Relaxed structures from a DFT study of Hf(NMe2)4 adsorbed on bare α-MoO3(010)

They can include metastable forms and reference structures, such as a clean host or a free molecule. Learned potentials proposed many of the starting structures, and made any amorphous part.

A slab (C8H24HfMo18N4O54), relaxed in r2SCAN+rVV10 with the first 27 atoms held:
109
Lattice="11.0355 0 0 0 11.7096 0 0 0 30" pbc="T T F"
O 2.753 3.767 5
O 6.432 3.767 5
O 10.111 3.767 5
O 2.753 7.671 5
O 6.432 7.671 5
O 10.111 7.671 5
O 2.753 11.574 5
O 6.432 11.574 5
O 10.111 11.574 5
Mo 2.754 3.602 6.657
Mo 6.432 3.602 6.657
Mo 10.111 3.602 6.657
Mo 2.754 7.505 6.657
Mo 6.432 7.505 6.657
Mo 10.111 7.505 6.657
Mo 2.754 11.409 6.657
Mo 6.432 11.409 6.657
Mo 10.111 11.409 6.657
O 2.754 1.868 6.876
O 6.432 1.868 6.876
O 10.111 1.868 6.876
O 2.754 5.771 6.876
O 6.432 5.771 6.876
O 10.111 5.771 6.876
O 2.754 9.674 6.876
O 6.432 9.674 6.876
O 10.111 9.674 6.876
O 0.915 3.889 7.188
O 4.594 3.897 7.186
O 8.271 3.897 7.186
O 0.915 7.813 7.199
O 4.591 7.802 7.194
O 8.273 7.802 7.194
O 0.915 11.698 7.24
O 4.587 11.693 7.197
O 8.278 11.693 7.197
O 6.432 0.021 9.011
O 2.745 3.906 8.995
O 6.432 3.908 9.028
O 10.12 3.906 8.995
O 2.752 7.83 9.017
O 6.432 7.823 9.004
O 10.112 7.83 9.017
O 2.734 11.702 9.059
O 10.13 11.702 9.057
O 4.574 2.015 9.314
O 8.29 2.015 9.313
O 0.915 5.935 9.261
O 4.584 5.906 9.344
O 8.28 5.905 9.342
O 0.914 1.997 9.385
O 4.589 9.824 9.413
O 8.275 9.824 9.414
Mo 0.915 4.199 9.515
O 0.914 9.82 9.488
Mo 0.914 0.264 9.594
Mo 4.599 0.263 9.569
Mo 8.265 0.263 9.568
Mo 8.274 4.15 9.559
Mo 4.59 4.15 9.56
Mo 0.914 8.051 9.563
Mo 4.597 8.055 9.567
Mo 8.267 8.054 9.566
O 4.652 0.184 11.239
O 8.213 0.185 11.239
O 4.569 3.995 11.225
O 8.295 3.995 11.225
O 0.915 4.086 11.184
O 0.914 7.775 11.218
O 4.621 7.856 11.227
O 8.242 7.853 11.226
O 0.911 0.175 11.331
H 2.059 9.583 12.238
H 10.792 9.582 12.226
H 3.807 9.887 12.252
H 9.043 9.879 12.25
C 2.906 9.84 12.874
C 9.947 9.834 12.868
H 2.126 4.09 13.22
H 10.699 4.073 13.192
Hf 0.907 0.43 13.562
H 9.838 2.607 13.639
H 3.058 9.01 13.582
H 9.801 9.002 13.574
N 2.682 11.083 13.562
N 10.169 11.076 13.558
N 0.901 2.439 13.688
H 2.997 2.633 13.68
H 4.716 11.594 13.728
H 8.134 11.58 13.726
C 2.102 3.226 13.89
C 10.722 3.211 13.866
C 9.03 11.473 14.349
C 3.82 11.484 14.352
H 3.628 0.72 14.866
H 9.219 0.708 14.864
H 2.174 3.601 14.924
H 10.625 3.589 14.896
H 4.042 10.73 15.123
H 8.811 10.716 15.119
H 0.929 9.821 15.461
N 0.899 0.196 15.677
C 0.908 10.582 16.242
H 0.865 2.199 16.266
C 0.87 1.202 16.701
H 0.018 10.41 16.868
H 1.784 10.432 16.893
H 11.015 1.094 17.343
H 1.739 1.116 17.373

A slab (C8H24HfMo18N4O54), relaxed in r2SCAN+rVV10 with the first 27 atoms held:
109
Lattice="11.0355 0 0 0 11.7096 0 0 0 30" pbc="T T F"
O 2.753 3.767 5
O 6.432 3.767 5
O 10.111 3.767 5
O 2.753 7.671 5
O 6.432 7.671 5
O 10.111 7.671 5
O 2.753 11.574 5
O 6.432 11.574 5
O 10.111 11.574 5
Mo 2.754 3.602 6.657
Mo 6.432 3.602 6.657
Mo 10.111 3.602 6.657
Mo 2.754 7.505 6.657
Mo 6.432 7.505 6.657
Mo 10.111 7.505 6.657
Mo 2.754 11.409 6.657
Mo 6.432 11.409 6.657
Mo 10.111 11.409 6.657
O 2.754 1.868 6.876
O 6.432 1.868 6.876
O 10.111 1.868 6.876
O 2.754 5.771 6.876
O 6.432 5.771 6.876
O 10.111 5.771 6.876
O 2.754 9.674 6.876
O 6.432 9.674 6.876
O 10.111 9.674 6.876
O 0.914 3.897 7.186
O 4.593 3.908 7.186
O 8.272 3.897 7.185
O 0.921 7.798 7.197
O 4.593 7.807 7.239
O 8.265 7.798 7.196
O 0.916 11.696 7.195
O 4.593 11.688 7.203
O 8.27 11.696 7.195
O 10.111 0.01 9.017
O 2.757 3.919 8.994
O 6.429 3.919 8.994
O 10.111 3.913 9.028
O 2.774 7.811 9.046
O 6.412 7.811 9.045
O 10.111 7.829 8.994
O 2.762 11.707 9.028
O 6.424 11.707 9.028
O 0.927 2.015 9.334
O 4.593 2.029 9.258
O 8.259 2.015 9.334
O 0.921 5.914 9.331
O 8.265 5.914 9.331
O 4.593 5.925 9.387
O 0.927 9.813 9.403
O 8.259 9.813 9.402
Mo 4.593 0.303 9.549
Mo 4.593 4.164 9.528
O 4.593 9.8 9.49
Mo 0.911 0.261 9.568
Mo 8.275 0.262 9.567
Mo 0.917 4.157 9.561
Mo 8.269 4.158 9.561
Mo 0.907 8.044 9.565
Mo 8.279 8.045 9.564
Mo 4.593 8.051 9.594
O 0.885 0.156 11.236
O 4.592 0.244 11.225
O 8.302 0.156 11.235
O 4.592 3.926 11.183
O 0.94 4.026 11.228
O 8.246 4.026 11.228
O 0.845 7.846 11.225
O 8.34 7.847 11.225
O 4.595 7.834 11.32
H 1.686 9.828 12.245
H 7.49 9.835 12.236
H 3.435 10.12 12.201
H 5.739 10.121 12.202
C 6.582 9.874 12.848
C 2.597 9.869 12.852
H 3.38 3.9 13.224
H 5.842 3.925 13.199
Hf 4.594 7.565 13.546
N 2.821 8.626 13.541
N 6.365 8.632 13.54
H 6.697 5.398 13.637
H 2.462 10.702 13.559
H 6.718 10.708 13.553
H 2.503 5.353 13.683
N 4.598 5.557 13.688
H 0.787 8.115 13.709
H 8.402 8.133 13.706
C 3.402 4.765 13.893
C 5.816 4.791 13.868
C 1.684 8.226 14.332
C 7.507 8.24 14.331
H 1.876 7.282 14.847
H 7.321 7.297 14.849
H 3.332 4.391 14.927
H 5.916 4.42 14.901
H 1.462 8.982 15.102
H 7.725 9 15.097
H 4.583 9.899 15.429
N 4.6 7.816 15.66
C 4.597 9.144 16.216
H 4.622 5.817 16.262
C 4.619 6.817 16.691
H 5.486 9.316 16.843
H 3.72 9.303 16.863
H 5.505 6.926 17.337
H 3.745 6.912 17.357

A slab (C8H24HfMo18N4O54), relaxed in r2SCAN+rVV10 with the first 27 atoms held:
109
Lattice="11.0355 0 0 0 11.7096 0 0 0 30" pbc="T T F"
O 2.753 3.767 5
O 6.432 3.767 5
O 10.111 3.767 5
O 2.753 7.671 5
O 6.432 7.671 5
O 10.111 7.671 5
O 2.753 11.574 5
O 6.432 11.574 5
O 10.111 11.574 5
Mo 2.754 3.602 6.657
Mo 6.432 3.602 6.657
Mo 10.111 3.602 6.657
Mo 2.754 7.505 6.657
Mo 6.432 7.505 6.657
Mo 10.111 7.505 6.657
Mo 2.754 11.409 6.657
Mo 6.432 11.409 6.657
Mo 10.111 11.409 6.657
O 2.754 1.868 6.876
O 6.432 1.868 6.876
O 10.111 1.868 6.876
O 2.754 5.771 6.876
O 6.432 5.771 6.876
O 10.111 5.771 6.876
O 2.754 9.674 6.876
O 6.432 9.674 6.876
O 10.111 9.674 6.876
O 0.915 3.889 7.188
O 4.594 3.897 7.186
O 8.271 3.897 7.186
O 0.915 7.813 7.199
O 4.591 7.802 7.194
O 8.273 7.802 7.194
O 0.915 11.698 7.24
O 4.587 11.693 7.197
O 8.278 11.693 7.197
O 6.432 0.021 9.011
O 2.745 3.907 8.995
O 6.432 3.908 9.028
O 10.12 3.907 8.995
O 2.753 7.83 9.017
O 6.432 7.823 9.005
O 10.113 7.83 9.017
O 2.735 11.702 9.058
O 10.13 11.702 9.058
O 4.575 2.015 9.314
O 8.29 2.016 9.313
O 0.915 5.935 9.261
O 4.585 5.905 9.343
O 8.28 5.905 9.343
O 0.915 1.997 9.385
O 4.59 9.824 9.413
O 8.275 9.824 9.413
Mo 0.915 4.199 9.515
O 0.915 9.821 9.488
Mo 0.915 0.264 9.593
Mo 4.6 0.263 9.569
Mo 8.265 0.264 9.569
Mo 4.591 4.15 9.56
Mo 8.274 4.15 9.559
Mo 0.915 8.051 9.563
Mo 4.598 8.054 9.567
Mo 8.268 8.055 9.566
O 4.652 0.185 11.239
O 8.213 0.185 11.239
O 4.57 3.996 11.225
O 8.296 3.995 11.225
O 0.914 4.085 11.184
O 0.915 7.775 11.218
O 4.622 7.855 11.227
O 8.243 7.855 11.227
O 0.916 0.175 11.331
H 2.07 9.582 12.236
H 10.802 9.583 12.229
H 9.054 9.884 12.249
H 3.818 9.882 12.254
C 2.916 9.837 12.874
C 9.957 9.837 12.868
H 2.143 4.085 13.208
H 10.715 4.08 13.204
Hf 0.918 0.431 13.561
H 3.065 9.009 13.583
H 9.808 9.005 13.575
N 2.694 11.082 13.56
N 10.181 11.079 13.559
N 0.914 2.44 13.688
H 3.011 2.626 13.665
H 9.851 2.616 13.654
H 4.729 11.59 13.726
H 8.146 11.587 13.729
C 2.119 3.222 13.881
C 10.739 3.216 13.875
C 3.833 11.482 14.35
C 9.043 11.477 14.351
H 3.643 0.718 14.863
H 9.234 0.712 14.866
H 2.2 3.599 14.913
H 10.651 3.592 14.907
H 4.053 10.728 15.121
H 8.822 10.721 15.121
H 0.923 9.822 15.46
N 0.92 0.197 15.677
C 0.925 10.582 16.242
H 0.915 2.2 16.266
C 0.918 1.203 16.701
H 0.044 10.419 16.884
H 1.81 10.423 16.877
H 0.039 1.103 17.359
H 1.799 1.108 17.357

A slab (C8H24HfMo18N4O54), relaxed in r2SCAN+rVV10 with the first 27 atoms held:
109
Lattice="11.0355 0 0 0 11.7096 0 0 0 30" pbc="T T F"
O 2.753 3.767 5
O 6.432 3.767 5
O 10.111 3.767 5
O 2.753 7.671 5
O 6.432 7.671 5
O 10.111 7.671 5
O 2.753 11.574 5
O 6.432 11.574 5
O 10.111 11.574 5
Mo 2.754 3.602 6.657
Mo 6.432 3.602 6.657
Mo 10.111 3.602 6.657
Mo 2.754 7.505 6.657
Mo 6.432 7.505 6.657
Mo 10.111 7.505 6.657
Mo 2.754 11.409 6.657
Mo 6.432 11.409 6.657
Mo 10.111 11.409 6.657
O 2.754 1.868 6.876
O 6.432 1.868 6.876
O 10.111 1.868 6.876
O 2.754 5.771 6.876
O 6.432 5.771 6.876
O 10.111 5.771 6.876
O 2.754 9.674 6.876
O 6.432 9.674 6.876
O 10.111 9.674 6.876
O 0.916 -0.001 7.243
O 0.912 3.885 7.2
O 4.592 3.895 7.183
O 8.275 3.895 7.194
O 0.915 7.805 7.194
O 4.593 7.802 7.194
O 8.273 7.8 7.192
O 4.585 11.693 7.195
O 8.276 11.698 7.19
O 6.433 0.021 9.011
O 10.121 0.002 9.012
O 2.743 3.905 9.001
O 6.434 3.914 9.011
O 10.121 3.911 9.033
O 2.755 7.828 9.009
O 6.436 7.824 9.018
O 10.111 7.826 9.015
O 2.733 0.004 9.056
O 4.582 2.013 9.322
O 8.287 2.012 9.347
O 0.914 5.934 9.303
O 4.585 5.904 9.345
O 0.904 1.983 9.447
O 8.28 5.919 9.361
O 0.916 9.819 9.379
O 4.588 9.821 9.415
O 8.277 9.824 9.36
Mo 0.923 4.192 9.549
Mo 0.918 8.057 9.547
Mo 0.904 0.237 9.56
Mo 4.596 0.256 9.575
Mo 8.264 0.253 9.555
Mo 4.592 4.144 9.562
Mo 8.266 4.16 9.564
Mo 4.598 8.047 9.572
Mo 8.271 8.063 9.569
O 8.26 0.119 11.226
O 4.644 0.178 11.245
O 4.587 3.997 11.226
O 8.228 4.012 11.231
O 0.971 4.086 11.22
O 0.935 7.87 11.214
O 4.605 7.856 11.234
O 8.267 7.927 11.241
O 0.848 0.03 11.293
H 2.288 9.481 12.367
H 3.982 9.954 12.424
H 9.639 1.655 12.494
H 10.241 3.308 12.487
H 9.893 8.311 13.007
C 3.077 9.851 13.03
C 10.111 2.424 13.116
H 8.219 10.141 13.22
Hf 0.793 0.018 13.483
H 0.519 8.621 13.534
N 0.345 1.968 13.647
N 10.277 10.287 13.592
N 2.707 11.114 13.634
H 1.288 3.847 13.737
C 10.511 8.875 13.718
H 8.751 0.002 13.84
H 4.657 0.169 13.82
H 3.274 9.071 13.783
H 9.399 2.689 13.914
C 8.917 10.636 13.907
C 1.043 2.996 14.383
C 3.77 11.676 14.432
H 10.232 8.526 14.726
H 1.977 2.609 14.798
H 3.454 0.905 14.894
H 8.661 10.301 14.926
H 0.434 3.374 15.219
H 4.068 10.989 15.239
N 0.548 11.489 15.63
H 1.764 9.792 15.705
H 10.262 1.373 15.89
C 1.05 10.336 16.323
C 10.623 0.494 16.421
H 0.237 9.649 16.612
H 9.757 11.567 16.673
H 1.552 10.628 17.259
H 0.021 0.809 17.382

A slab (C8H24HfMo18N4O54), relaxed in r2SCAN+rVV10 with the first 27 atoms held:
109
Lattice="11.0355 0 0 0 11.7096 0 0 0 30" pbc="T T F"
O 2.753 3.767 5
O 6.432 3.767 5
O 10.111 3.767 5
O 2.753 7.671 5
O 6.432 7.671 5
O 10.111 7.671 5
O 2.753 11.574 5
O 6.432 11.574 5
O 10.111 11.574 5
Mo 2.754 3.602 6.657
Mo 6.432 3.602 6.657
Mo 10.111 3.602 6.657
Mo 2.754 7.505 6.657
Mo 6.432 7.505 6.657
Mo 10.111 7.505 6.657
Mo 2.754 11.409 6.657
Mo 6.432 11.409 6.657
Mo 10.111 11.409 6.657
O 2.754 1.868 6.876
O 6.432 1.868 6.876
O 10.111 1.868 6.876
O 2.754 5.771 6.876
O 6.432 5.771 6.876
O 10.111 5.771 6.876
O 2.754 9.674 6.876
O 6.432 9.674 6.876
O 10.111 9.674 6.876
O 0.916 3.894 7.195
O 4.592 3.892 7.199
O 8.27 3.897 7.193
O 0.916 7.803 7.195
O 4.593 7.8 7.197
O 8.273 7.799 7.191
O 0.913 11.704 7.202
O 4.593 11.703 7.196
O 8.272 11.702 7.199
O 2.753 0.003 9.01
O 6.426 0.005 9.027
O 10.115 0.005 9.043
O 2.75 3.905 9.036
O 6.432 3.903 9.028
O 10.109 3.908 9.014
O 2.755 7.81 9.025
O 6.439 7.811 9.017
O 10.112 7.813 9.021
O 8.274 2.016 9.347
O 0.913 5.93 9.319
O 4.592 5.915 9.335
O 0.913 2.022 9.372
O 4.585 2.011 9.385
O 8.272 5.921 9.364
O 0.917 9.824 9.366
O 4.59 9.818 9.363
O 8.273 9.828 9.354
Mo 0.921 0.274 9.563
Mo 4.589 0.259 9.572
Mo 8.265 0.27 9.566
Mo 0.908 4.189 9.556
Mo 4.593 4.171 9.571
Mo 8.27 4.173 9.568
Mo 0.917 8.076 9.56
Mo 4.601 8.066 9.558
Mo 8.275 8.079 9.57
O 0.967 0.106 11.231
O 4.561 0.086 11.239
O 8.237 0.125 11.233
O 4.604 4.04 11.239
O 8.28 4.006 11.23
O 0.883 4.067 11.224
O 0.914 7.899 11.225
O 4.629 7.887 11.22
O 8.28 7.934 11.235
H 2.847 2.195 12.111
H 10.157 10.3 12.217
H 2.297 9.93 12.724
H 9.997 1.05 12.917
H 1.265 2.16 12.9
H 3.964 9.421 13.008
C 2.333 2.268 13.081
H 4.813 1.375 13.348
H 2.625 8.29 13.293
C 10.272 10.07 13.285
H 10.874 9.164 13.372
C 2.941 9.336 13.392
H 2.522 3.284 13.456
H 9.268 9.855 13.675
C 10.12 0.682 13.945
N 2.816 1.266 13.997
N 10.89 11.163 14.001
C 4.226 1.416 14.275
H 9.116 0.55 14.371
H 10.611 1.478 14.526
H 4.437 2.384 14.752
N 2.842 9.809 14.762
Hf 1.668 11.452 14.813
H 4.584 0.616 14.929
H 4.719 9.104 15.401
H 3.371 8.004 15.705
C 3.658 9.065 15.684
H 3.552 9.465 16.694
N 1.37 0.209 16.777
H 10.342 11.59 16.881
H 3.425 0.59 17.02
C 0.132 0.193 17.522
C 2.494 0.606 17.596
H 10.932 1.187 17.929
H 2.37 1.626 17.988
H 0.186 11.21 18.374
H 2.623 11.646 18.459

A slab (C8H24HfMo18N4O54), relaxed in r2SCAN+rVV10 with the first 27 atoms held:
109
Lattice="11.0355 0 0 0 11.7096 0 0 0 30" pbc="T T F"
O 2.753 3.767 5
O 6.432 3.767 5
O 10.111 3.767 5
O 2.753 7.671 5
O 6.432 7.671 5
O 10.111 7.671 5
O 2.753 11.574 5
O 6.432 11.574 5
O 10.111 11.574 5
Mo 2.754 3.602 6.657
Mo 6.432 3.602 6.657
Mo 10.111 3.602 6.657
Mo 2.754 7.505 6.657
Mo 6.432 7.505 6.657
Mo 10.111 7.505 6.657
Mo 2.754 11.409 6.657
Mo 6.432 11.409 6.657
Mo 10.111 11.409 6.657
O 2.754 1.868 6.876
O 6.432 1.868 6.876
O 10.111 1.868 6.876
O 2.754 5.771 6.876
O 6.432 5.771 6.876
O 10.111 5.771 6.876
O 2.754 9.674 6.876
O 6.432 9.674 6.876
O 10.111 9.674 6.876
O 0.915 3.892 7.185
O 4.595 3.907 7.195
O 8.269 3.896 7.193
O 0.923 7.793 7.202
O 4.591 7.802 7.236
O 8.268 7.796 7.19
O 0.915 11.691 7.195
O 4.592 11.699 7.197
O 8.271 11.701 7.193
O 2.767 0.001 9.018
O 6.425 0.001 9.002
O 10.1 0.005 9.028
O 2.769 3.925 9.003
O 6.426 3.915 9.025
O 10.101 3.915 9.013
O 6.421 7.808 9.005
O 10.098 7.827 9.01
O 2.788 7.811 9.061
O 0.924 1.994 9.344
O 4.6 2.029 9.313
O 0.919 5.898 9.344
O 8.253 2.006 9.362
O 4.61 5.936 9.428
O 8.254 5.919 9.355
O 0.929 9.79 9.423
O 4.606 9.809 9.367
O 8.248 9.815 9.353
Mo 4.591 0.293 9.531
Mo 0.91 0.223 9.581
Mo 8.27 0.254 9.564
Mo 0.915 4.12 9.57
Mo 4.586 4.174 9.561
Mo 8.277 4.162 9.562
Mo 0.908 8.002 9.587
Mo 4.604 8.073 9.553
Mo 8.278 8.059 9.552
O 0.896 0.138 11.249
O 4.589 0.137 11.203
O 8.262 0.092 11.234
O 4.545 3.944 11.219
O 0.919 3.998 11.234
O 8.312 4.009 11.228
O 0.852 7.82 11.248
O 8.276 7.903 11.222
O 4.679 7.967 11.292
H 3.182 10.215 12.294
H 1.493 9.732 12.424
H 6.321 4.702 12.521
H 6.878 6.37 12.517
C 2.42 9.852 12.991
H 6.579 11.369 13.006
C 6.432 5.59 13.147
H 8.341 9.613 13.205
Hf 4.727 7.961 13.481
N 2.821 8.604 13.608
N 6.299 9.38 13.61
H 4.949 10.994 13.575
N 5.154 6.014 13.686
H 2.245 10.645 13.735
C 6.007 10.788 13.738
H 4.277 4.106 13.792
H 0.896 7.78 13.817
H 7.889 8.022 13.834
H 7.159 5.346 13.938
C 7.68 9.089 13.906
C 4.489 4.971 14.43
C 1.776 8.031 14.422
H 6.287 11.152 14.738
H 3.541 5.331 14.836
H 2.121 7.117 14.912
H 7.934 9.435 14.919
H 1.453 8.73 15.21
H 5.106 4.623 15.273
N 4.961 8.253 15.626
H 3.644 9.871 15.736
H 6.39 6.744 15.854
C 4.404 9.374 16.337
C 5.972 7.584 16.405
H 5.18 10.109 16.602
H 6.788 8.27 16.68
H 5.546 7.211 17.348
H 3.949 9.046 17.282

A slab (C8H24HfMo18N4O54), relaxed in r2SCAN+rVV10 with the first 27 atoms held:
109
Lattice="11.0355 0 0 0 11.7096 0 0 0 30" pbc="T T F"
O 2.753 3.767 5
O 6.432 3.767 5
O 10.111 3.767 5
O 2.753 7.671 5
O 6.432 7.671 5
O 10.111 7.671 5
O 2.753 11.574 5
O 6.432 11.574 5
O 10.111 11.574 5
Mo 2.754 3.602 6.657
Mo 6.432 3.602 6.657
Mo 10.111 3.602 6.657
Mo 2.754 7.505 6.657
Mo 6.432 7.505 6.657
Mo 10.111 7.505 6.657
Mo 2.754 11.409 6.657
Mo 6.432 11.409 6.657
Mo 10.111 11.409 6.657
O 2.754 1.868 6.876
O 6.432 1.868 6.876
O 10.111 1.868 6.876
O 2.754 5.771 6.876
O 6.432 5.771 6.876
O 10.111 5.771 6.876
O 2.754 9.674 6.876
O 6.432 9.674 6.876
O 10.111 9.674 6.876
O 0.914 0 7.243
O 0.918 3.887 7.2
O 4.59 3.892 7.197
O 8.272 3.897 7.181
O 0.914 7.805 7.192
O 4.592 7.796 7.194
O 8.271 7.804 7.194
O 4.588 11.697 7.193
O 8.279 11.694 7.191
O 2.737 0.004 9.016
O 6.442 0.02 9.006
O 10.128 0.005 9.048
O 2.737 3.908 9.039
O 6.439 3.914 9.012
O 10.121 3.901 8.998
O 2.743 7.825 9.015
O 6.437 7.825 9.024
O 10.109 7.821 9.006
O 8.291 2.02 9.311
O 0.906 5.935 9.315
O 8.287 5.91 9.34
O 0.91 1.983 9.442
O 4.583 1.997 9.365
O 4.586 5.906 9.368
O 0.904 9.821 9.369
O 4.591 9.811 9.355
O 8.286 9.828 9.418
Mo 0.91 8.063 9.549
Mo 0.924 0.238 9.556
Mo 4.601 0.223 9.559
Mo 8.266 0.271 9.568
Mo 4.599 4.135 9.574
Mo 0.907 4.194 9.552
Mo 8.272 4.157 9.557
Mo 4.59 8.038 9.575
Mo 8.267 8.059 9.57
O 4.609 0.082 11.229
O 8.214 0.196 11.239
O 4.641 4.001 11.24
O 8.275 4.003 11.221
O 0.864 4.075 11.223
O 0.901 7.889 11.218
O 4.577 7.921 11.247
O 8.258 7.858 11.231
O 0.988 0.025 11.286
H 3.201 1.538 12.44
H 2.637 3.205 12.434
H 10.485 9.457 12.383
H 8.804 9.976 12.437
C 9.709 9.862 13.041
C 2.774 2.327 13.07
H 2.777 8.19 13.102
H 4.553 9.946 13.149
Hf 1.011 11.686 13.476
N 2.528 10.208 13.618
N 10.117 11.128 13.616
N 1.52 1.908 13.663
H 1.159 8.61 13.678
H 8.198 0.265 13.772
H 3.527 2.587 13.831
H 0.655 3.82 13.822
C 2.222 8.811 13.815
H 9.497 9.104 13.812
H 4.139 11.553 13.762
C 3.921 10.49 13.862
C 9.071 0.035 14.396
C 0.9 2.952 14.445
H 9.42 0.969 14.844
H 2.514 8.492 14.826
H 11.011 2.595 14.905
H 4.208 10.16 14.872
H 8.736 11.084 15.212
H 1.567 3.296 15.251
N 1.244 11.413 15.625
H 2.773 1.117 15.811
H 10.856 9.891 15.775
C 2.306 0.315 16.381
C 0.619 10.345 16.36
H 1.346 9.564 16.633
H 3.078 11.291 16.657
H 1.919 0.731 17.323
H 0.196 10.721 17.303

A slab (C8H24HfMo18N4O54), relaxed in r2SCAN+rVV10 with the first 27 atoms held:
109
Lattice="11.0355 0 0 0 11.7096 0 0 0 30" pbc="T T F"
O 2.753 3.767 5
O 6.432 3.767 5
O 10.111 3.767 5
O 2.753 7.671 5
O 6.432 7.671 5
O 10.111 7.671 5
O 2.753 11.574 5
O 6.432 11.574 5
O 10.111 11.574 5
Mo 2.754 3.602 6.657
Mo 6.432 3.602 6.657
Mo 10.111 3.602 6.657
Mo 2.754 7.505 6.657
Mo 6.432 7.505 6.657
Mo 10.111 7.505 6.657
Mo 2.754 11.409 6.657
Mo 6.432 11.409 6.657
Mo 10.111 11.409 6.657
O 2.754 1.868 6.876
O 6.432 1.868 6.876
O 10.111 1.868 6.876
O 2.754 5.771 6.876
O 6.432 5.771 6.876
O 10.111 5.771 6.876
O 2.754 9.674 6.876
O 6.432 9.674 6.876
O 10.111 9.674 6.876
O 0.916 3.894 7.195
O 4.591 3.89 7.201
O 8.27 3.896 7.192
O 0.916 7.805 7.193
O 4.593 7.799 7.199
O 8.272 7.798 7.191
O 0.913 11.705 7.202
O 4.593 11.7 7.199
O 8.272 11.701 7.199
O 2.75 0.007 9.007
O 6.426 0.01 9.031
O 10.118 0.009 9.039
O 2.745 3.909 9.034
O 6.432 3.906 9.027
O 10.111 3.91 9.007
O 2.753 7.815 9.021
O 6.44 7.817 9.017
O 10.113 7.817 9.017
O 0.912 5.934 9.31
O 4.59 5.906 9.341
O 0.914 2.022 9.385
O 4.581 2.003 9.387
O 8.278 2.01 9.351
O 8.276 5.916 9.37
O 0.916 9.825 9.364
O 4.588 9.812 9.379
O 8.278 9.825 9.361
Mo 0.905 4.193 9.55
Mo 4.589 0.242 9.575
Mo 0.92 0.271 9.56
Mo 8.266 0.258 9.57
Mo 4.594 4.155 9.571
Mo 8.27 4.16 9.569
Mo 4.601 8.049 9.56
Mo 0.917 8.075 9.556
Mo 8.276 8.069 9.573
O 0.968 0.096 11.232
O 4.557 0.087 11.247
O 8.244 0.122 11.241
O 4.605 4.024 11.242
O 8.278 3.996 11.234
O 0.87 4.084 11.221
O 0.915 7.899 11.224
O 4.63 7.866 11.224
O 8.279 7.929 11.239
H 2.83 2.223 11.972
H 10.163 10.31 12.258
H 2.194 9.981 12.688
H 1.264 2.162 12.794
H 3.887 9.495 12.796
H 10.024 1.048 12.929
C 2.33 2.309 12.947
H 4.843 1.508 13.198
H 2.509 3.336 13.292
H 2.599 8.357 13.251
C 2.915 9.405 13.292
C 10.305 10.085 13.323
H 10.904 9.176 13.399
H 9.314 9.881 13.746
N 2.87 1.347 13.869
C 10.188 0.708 13.959
N 10.952 11.182 14.012
C 4.272 1.555 14.133
H 9.204 0.597 14.436
H 10.712 1.515 14.496
H 4.444 2.549 14.568
N 2.97 9.908 14.658
H 4.663 0.79 14.807
Hf 1.745 11.498 14.751
H 4.919 9.249 15.088
C 3.899 9.191 15.491
H 3.638 8.126 15.55
H 3.899 9.599 16.503
N 1.527 0.347 16.695
H 10.477 0.323 16.863
H 3.623 0.428 16.876
C 0.322 0.527 17.472
C 2.722 0.591 17.476
H 2.758 1.625 17.847
H 0.246 1.554 17.86
H 0.302 11.561 18.339
H 2.779 11.633 18.348

The free adsorbate (C8H24HfN4), relaxed in r2SCAN+rVV10:
37
C8H24HfN4
Hf -0.01 0.001 0.004
C -0.468 -2.858 -0.883
N 0.484 -1.766 -0.877
C 1.69 -2.099 -1.6
H -0.755 -3.146 -1.906
H -0.062 -3.756 -0.394
H -1.383 -2.578 -0.351
H 2.202 -2.967 -1.159
H 2.388 -1.258 -1.594
H 1.48 -2.35 -2.652
C -3.047 0.8 0.475
N -1.953 0.445 -0.398
C -2.368 0.349 -1.784
H -2.706 0.856 1.511
H -3.481 1.775 0.208
H -3.862 0.061 0.429
H -1.527 0.053 -2.422
H -2.749 1.308 -2.166
H -3.162 -0.4 -1.924
C 0.497 -1.342 2.831
N 0.239 -0.179 2.014
C 0.227 1.043 2.793
H 0.51 -2.244 2.216
H -0.271 -1.471 3.608
H 1.467 -1.271 3.346
H 0.052 1.913 2.15
H -0.565 1.034 3.556
H 1.182 1.208 3.314
C 2.569 1.544 -0.219
N 1.204 1.477 -0.699
C 0.897 2.559 -1.606
H 2.772 0.733 0.489
H 3.297 1.457 -1.04
H 2.776 2.492 0.301
H -0.139 2.495 -1.945
H 1.031 3.542 -1.129
H 1.545 2.542 -2.495
